Relaxed crystal structures

Pd3Pb2S2 (I213), relaxed in r2SCAN:
{"group": "I2_13", "cell": {"a": 8.394}, "sites": [["Pd", "12b", 0.2728, 0, 0.25], ["Pb", "8a", 0.4937, 0.4937, 0.4937], ["S", "8a", 0.2759, 0.2759, 0.2759]]}

Na2Ba2O3 (I213), relaxed in r2SCAN:
{"group": "I2_13", "cell": {"a": 8.192}, "sites": [["O", "12b", 0.3448, 0, 0.25], ["Ba", "8a", 0.5345, 0.5345, 0.5345], ["Na", "8a", 0.2668, 0.2668, 0.2668]]}

K2Ba2O3 (I213), relaxed in r2SCAN:
{"group": "I2_13", "cell": {"a": 8.322}, "sites": [["O", "12b", 0.3726, 0, 0.25], ["K", "8a", 0.5547, 0.5547, 0.5547], ["Ba", "8a", 0.2898, 0.2898, 0.2898]]}

Rb2Ba2O3 (I213), relaxed in r2SCAN:
{"group": "I2_13", "cell": {"a": 8.741}, "sites": [["O", "12b", 0.3444, 0, 0.25], ["Rb", "8a", 0.5452, 0.5452, 0.5452], ["Ba", "8a", 0.274, 0.274, 0.274]]}

Tl2Ba2O3 (I213), relaxed in r2SCAN:
{"group": "I2_13", "cell": {"a": 8.388}, "sites": [["O", "12b", 0.2877, 0, 0.25], ["Ba", "8a", 0.5293, 0.5293, 0.5293], ["Tl", "8a", 0.2788, 0.2788, 0.2788]]}

Tl2Sr2O3 (I213), relaxed in r2SCAN:
{"group": "I2_13", "cell": {"a": 8.041}, "sites": [["O", "12b", 0.2895, 0, 0.25], ["Sr", "8a", 0.5373, 0.5373, 0.5373], ["Tl", "8a", 0.2892, 0.2892, 0.2892]]}

Tl2Ba2O3 (R-3m), relaxed in r2SCAN:
{"group": "R-3m", "cell": {"a": 3.825, "c": 37.437}, "sites": [["O", "3a", 0, 0, 0], ["O", "6c", 0, 0, 0.4183], ["Ba", "6c", 0, 0, 0.2897], ["Tl", "6c", 0, 0, 0.1239]]}

Tl2Ba2O3 (R-3m), relaxed in r2SCAN:
{"group": "R-3m", "cell": {"a": 6.145, "c": 14.183}, "sites": [["O", "9e", 0.5, 0, 0], ["Ba", "3a", 0, 0, 0], ["Ba", "3b", 0, 0, 0.5], ["Tl", "6c", 0, 0, 0.2383]]}
